Relaxed surfaces of Hf2Mo3Si (P63/mmc)

Miller indices refer to the conventional cell with roughly a = 5.2 Å, c = 8.4 Å. A slab's termination, or an adsorbate's site, needn't be the most stable one. Unless it was free, the lattice is the bulk crystal's, which may come from another functional.

A (10-13) slab (40 Hf, 60 Mo and 20 Si atoms), relaxed in r2SCAN:
120
Lattice="5.2592 0 0 0 32.2871 0 0 0 27.1279" pbc="T T F"
Mo 2.63 3.643 7.848
Mo 0 19.748 7.845
Si 0 31.931 7.764
Hf 0 7.752 8.51
Hf 2.63 23.872 8.511
Mo 1.273 10.471 8.581
Mo 3.986 10.471 8.581
Mo 1.358 26.583 8.573
Mo 3.901 26.583 8.573
Si 2.63 5.994 8.79
Hf 2.63 13.107 8.844
Si 0 22.1 8.812
Hf 0 29.33 8.808
Mo 1.331 1.754 8.868
Mo 3.928 1.754 8.868
Hf 0 15.144 8.909
Mo 1.286 17.961 8.936
Mo 3.974 17.961 8.936
Hf 2.63 31.332 8.853
Hf 0 4.46 9.108
Hf 2.63 20.602 9.13
Mo 2.63 8.607 9.668
Mo 0 24.729 9.655
Si 0 12.254 9.975
Mo 2.63 15.974 10.018
Si 2.63 28.379 9.952
Mo 0 32.13 10.248
Hf 2.63 3.858 10.775
Hf 0 19.981 10.835
Mo 1.281 6.639 10.937
Mo 3.979 6.639 10.937
Mo 1.35 22.772 10.949
Mo 3.909 22.772 10.949
Si 0 2.307 11.123
Hf 0 9.444 11.092
Si 2.63 18.406 11.138
Hf 2.63 25.575 11.093
Hf 2.63 11.27 11.227
Hf 0 27.418 11.19
Mo 1.354 14.084 11.322
Mo 3.905 14.084 11.322
Mo 1.286 30.218 11.336
Mo 3.973 30.218 11.336
Hf 2.63 0.736 11.49
Hf 0 16.859 11.457
Mo 0 4.742 12.105
Mo 2.63 20.886 12.138
Si 2.63 8.444 12.328
Si 0 24.578 12.335
Mo 0 12.128 12.608
Mo 2.63 28.252 12.595
Hf 0 0.018 13.215
Hf 2.63 16.143 13.206
Mo 1.349 2.778 13.382
Mo 3.91 2.778 13.382
Mo 1.286 18.905 13.375
Mo 3.974 18.905 13.375
Hf 2.63 5.573 13.488
Hf 0 21.716 13.509
Hf 0 7.44 13.619
Si 0 14.578 13.564
Hf 2.63 23.582 13.639
Si 2.63 30.721 13.564
Mo 1.349 26.377 13.746
Mo 3.91 26.377 13.746
Mo 1.286 10.25 13.753
Mo 3.974 10.25 13.753
Hf 2.63 13.012 13.922
Hf 0 29.137 13.913
Mo 2.63 0.904 14.533
Mo 0 17.028 14.52
Si 0 4.578 14.793
Si 2.63 20.711 14.8
Mo 2.63 8.27 14.99
Mo 0 24.414 15.023
Hf 2.63 28.42 15.638
Hf 0 12.296 15.671
Mo 1.354 15.072 15.806
Mo 3.905 15.072 15.806
Mo 1.286 31.225 15.792
Mo 3.973 31.225 15.792
Hf 0 1.738 15.938
Hf 2.63 17.885 15.901
Hf 2.63 3.581 16.035
Si 2.63 10.749 15.99
Hf 0 19.712 16.036
Si 0 26.849 16.005
Mo 1.35 6.384 16.179
Mo 3.909 6.384 16.179
Mo 1.281 22.517 16.191
Mo 3.979 22.517 16.191
Hf 0 9.175 16.293
Hf 2.63 25.297 16.352
Mo 0 29.313 16.88
Mo 2.63 13.182 17.11
Si 2.63 0.777 17.176
Si 0 16.902 17.153
Mo 0 4.426 17.473
Mo 2.63 20.548 17.46
Hf 2.63 8.554 17.997
Hf 0 24.696 18.02
Mo 1.286 11.194 18.192
Mo 3.974 11.194 18.192
Hf 0 14.012 18.219
Si 0 7.055 18.316
Hf 2.63 16.049 18.284
Si 2.63 23.161 18.338
Mo 1.331 27.402 18.26
Mo 3.928 27.402 18.26
Hf 2.63 30.111 18.275
Hf 0 32.113 18.32
Mo 1.273 18.684 18.547
Mo 3.986 18.684 18.547
Mo 1.358 2.573 18.555
Mo 3.901 2.573 18.555
Hf 2.63 5.284 18.617
Hf 0 21.404 18.617
Mo 0 9.407 19.283
Mo 2.63 25.513 19.28
Si 0 29.512 19.363
